Relaxed surfaces of CdGaSSb (Pca21)

Miller indices refer to the conventional cell with roughly a = 7.3 Å, b = 8.4 Å, c = 6.9 Å. A slab's termination, or an adsorbate's site, needn't be the most stable one. Unless it was free, the lattice is the bulk crystal's, which may come from another functional.

A (010) slab (8 Cd, 8 Ga, 8 S and 8 Sb atoms), relaxed in r2SCAN+rVV10:
32
Lattice="6.9745 0 0 0 7.3123 0 0 0 28.9972" pbc="T T F"
S 2.762 0.501 7.118
S 6.249 3.155 7.118
Cd 0.38 0.974 7.685
Cd 3.868 2.682 7.685
Ga 6.773 4.11 9.151
Ga 3.285 6.858 9.151
Sb 2.415 4.381 9.284
Sb 5.903 6.588 9.284
Sb 2.427 0.699 11.365
Sb 5.914 2.957 11.365
Ga 6.776 0.472 11.455
Ga 3.289 3.185 11.455
Cd 0.153 4.357 13.415
Cd 3.64 6.611 13.415
S 2.727 4.199 13.483
S 6.214 6.769 13.483
S 2.727 0.543 15.514
S 6.214 3.113 15.514
Cd 0.153 0.701 15.582
Cd 3.64 2.955 15.582
Ga 6.776 4.128 17.543
Ga 3.289 6.841 17.543
Sb 2.427 4.355 17.632
Sb 5.914 6.614 17.632
Sb 2.415 0.725 19.713
Sb 5.903 2.931 19.713
Ga 6.773 0.454 19.846
Ga 3.285 3.202 19.846
Cd 0.38 4.63 21.312
Cd 3.868 6.338 21.312
S 2.762 4.157 21.879
S 6.249 6.811 21.879

A (100) slab (8 Cd, 8 Ga, 8 S and 8 Sb atoms), relaxed in r2SCAN+rVV10:
32
Lattice="6.9745 0 0 0 8.3364 0 0 0 26.7577" pbc="T T F"
Sb 6.033 3.163 6.759
S 6.312 7.286 7.303
Cd 3.922 7.275 7.817
Ga 3.758 3.063 7.901
Ga 6.672 5.224 8.276
S 2.717 1.095 8.476
Cd 0.021 1.162 8.453
Sb 2.358 5.168 8.597
Sb 5.907 5.203 10.808
Cd 3.621 1.068 10.941
S 6.201 1.028 10.954
Ga 3.292 5.257 11.085
Ga 6.747 3.039 11.997
S 2.708 7.286 12.106
Cd 0.121 7.262 12.216
Sb 2.382 3.12 12.293
Sb 5.869 3.12 14.464
Cd 3.608 7.262 14.542
S 6.195 7.286 14.651
Ga 3.26 3.039 14.761
Ga 6.779 5.257 15.673
S 2.714 1.028 15.804
Cd 0.134 1.068 15.817
Sb 2.419 5.203 15.95
Sb 5.845 5.168 18.161
S 6.204 1.095 18.282
Cd 3.508 1.162 18.305
Ga 3.185 5.224 18.482
Ga 0.271 3.063 18.857
Cd 0.434 7.275 18.941
S 2.824 7.286 19.455
Sb 2.546 3.163 19.999

A (210) slab (16 Cd, 16 Ga, 16 S and 16 Sb atoms), relaxed in r2SCAN+rVV10 with the first 24 atoms held:
64
Lattice="6.9745 0 0 0 18.2059 0 0 0 27.3843" pbc="T T F"
Sb 5.941 17.543 11.387
Ga 6.813 1.798 11.598
Ga 3.325 17.584 11.618
Sb 2.454 1.839 11.829
Cd 3.67 6.569 12.209
S 6.243 6.597 12.373
Ga 6.813 8.865 12.491
Sb 2.454 9.006 12.678
Cd 3.67 13.717 13.067
S 6.243 13.818 13.198
S 2.756 16.136 13.366
Cd 0.183 16.237 13.498
Sb 5.941 2.741 13.887
Ga 3.325 2.883 14.073
S 2.756 5.15 14.192
Cd 0.183 5.179 14.355
Sb 5.941 9.909 14.735
Ga 6.813 12.369 14.946
Ga 3.325 9.95 14.966
Sb 2.454 12.41 15.177
Cd 3.67 17.14 15.558
S 6.243 17.169 15.721
Ga 6.813 1.23 15.84
Sb 2.454 1.372 16.026
Sb 6.022 17.841 6.864
S 2.79 2.268 7.509
Sb 6.029 6.748 7.668
Ga 3.732 0.253 7.853
Cd 0.353 1.765 8.009
Sb 2.512 9.559 8.251
Ga 3.709 7.277 8.688
Ga 0.042 8.877 8.715
S 6.321 14.249 8.931
Ga 6.697 16.527 9.059
Sb 2.394 16.697 9.284
Cd 3.912 14.425 9.375
Cd 3.682 3.188 9.733
S 6.268 3.24 9.845
S 2.757 5.61 9.985
Cd 0.112 5.729 10.056
Sb 5.94 10.387 10.537
Ga 3.3 10.422 10.632
S 2.753 12.722 10.861
Cd 0.163 12.889 10.927
Cd 3.571 5.959 16.546
S 6.238 6.166 16.568
S 2.787 8.495 16.718
Cd 0.206 8.587 16.837
Sb 5.917 13.269 17.257
Ga 3.261 13.345 17.517
S 2.769 15.672 17.537
Cd 0.178 15.702 17.737
Ga 0.275 4.565 17.862
Sb 5.889 2.348 18.078
Ga 3.214 2.42 18.334
Cd 3.838 9.973 18.557
Ga 0.225 11.499 18.715
Sb 2.573 4.909 18.922
S 6.276 9.475 19.067
Cd 4.026 17.096 19.229
Cd 0.395 0.587 19.583
Sb 2.523 12.098 19.719
S 6.314 16.588 19.944
S 2.815 0.904 20.053

A (010) slab (12 Cd, 12 Ga, 12 S and 12 Sb atoms), relaxed in r2SCAN+rVV10 with the first 16 atoms held:
48
Lattice="6.9745 0 0 0 7.3123 0 0 0 37.3336" pbc="T T F"
S 2.756 0.542 15.526
S 6.243 3.114 15.526
Cd 0.183 0.703 15.566
Cd 3.67 2.953 15.566
Ga 6.813 4.133 17.555
Sb 2.454 4.361 17.61
Sb 5.941 6.608 17.61
Ga 3.325 6.835 17.555
Sb 2.454 0.705 19.723
Sb 5.941 2.951 19.723
Ga 6.813 0.477 19.779
Ga 3.325 3.179 19.779
S 2.756 4.199 21.807
Cd 0.183 4.36 21.768
Cd 3.67 6.609 21.768
S 6.243 6.77 21.807
S 2.795 0.5 7.117
S 6.282 3.156 7.117
Cd 0.412 0.974 7.679
Cd 3.899 2.682 7.679
Ga 6.806 4.111 9.151
Ga 3.318 6.857 9.151
Sb 2.448 4.381 9.279
Sb 5.935 6.588 9.279
Ga 6.806 0.473 11.449
Sb 2.457 0.697 11.364
Sb 5.944 2.959 11.364
Ga 3.319 3.183 11.449
Cd 0.175 4.354 13.424
Cd 3.663 6.614 13.424
S 2.752 4.199 13.476
S 6.239 6.769 13.476
S 2.752 0.543 23.858
Cd 0.175 0.698 23.91
Cd 3.663 2.958 23.91
S 6.239 3.113 23.858
Ga 6.806 4.129 25.884
Ga 3.319 6.84 25.884
Sb 2.457 4.354 25.97
Sb 5.944 6.615 25.97
Sb 2.448 0.725 28.055
Sb 5.935 2.932 28.055
Ga 6.806 0.455 28.183
Ga 3.318 3.201 28.183
Cd 0.412 4.63 29.654
Cd 3.899 6.338 29.654
S 2.795 4.156 30.216
S 6.282 6.812 30.216
